Relaxed surfaces of La3Mg7Tl4 (Immm)

Miller indices refer to the conventional cell with roughly a = 4.8 Å, b = 11.4 Å, c = 14.1 Å. A slab's termination, or an adsorbate's site, needn't be the most stable one. Unless it was free, the lattice is the bulk crystal's, which may come from another functional.

A (011) slab (12 La, 28 Mg and 16 Tl atoms), relaxed in r2SCAN with the first 28 atoms held:
56
Lattice="9.2944 0 0 -2.498 9.3076 0 0 0 33.0078" pbc="T T F"
Mg 1.342 2.855 12.698
Mg 0.093 7.508 12.698
Mg 7.63 2.048 13.332
Mg 6.381 6.702 13.332
Mg 4.623 1.241 13.966
Mg 3.374 5.895 13.966
Mg 5.807 4.053 14.94
Mg 4.558 8.707 14.94
La 1.238 0.332 15.153
Tl 2.994 3.298 15.15
La -0.011 4.986 15.153
Tl 1.745 7.952 15.15
Mg 7.799 2.093 16.504
Mg 6.55 6.747 16.504
Tl 1.214 2.82 17.537
Tl -0.035 7.474 17.537
La 4.393 1.179 17.674
La 3.144 5.833 17.674
Tl 6.323 4.191 17.811
Tl 5.074 8.845 17.811
Mg 0.987 0.265 18.844
Mg -0.262 4.919 18.844
La 7.548 2.026 20.195
Tl 4.543 3.714 20.197
La 6.299 6.68 20.195
Tl 3.294 8.368 20.197
Mg 1.73 2.959 20.408
Mg 0.481 7.613 20.408
Mg 4.258 8.622 8.383
Tl 0.266 0.054 8.869
Tl 4.774 1.406 9.029
La 1.823 2.955 8.969
Tl -0.936 4.757 8.99
Tl 3.555 5.816 8.995
La 0.586 7.67 8.967
Mg 7.598 2.033 10.03
Mg 6.329 6.696 10.045
Tl 1.673 5.451 11.408
Tl 2.976 0.787 11.468
La 4.761 3.773 11.474
La 3.485 8.421 11.611
Mg 0.119 0.038 11.796
Mg -1.164 4.67 11.863
Mg 4.104 1.103 21.308
Mg 2.87 5.757 21.298
Mg 1.159 0.315 21.882
Mg -0.051 4.969 21.983
Mg 6.235 4.165 22.719
Mg 5.026 8.834 22.786
Mg -0.616 2.394 23.567
Mg -1.817 6.924 23.551
La 2.895 3.28 23.705
La 1.673 7.921 23.696
Tl 5.699 1.539 23.813
Tl 4.488 6.184 23.818
Mg 1.239 0.326 24.859
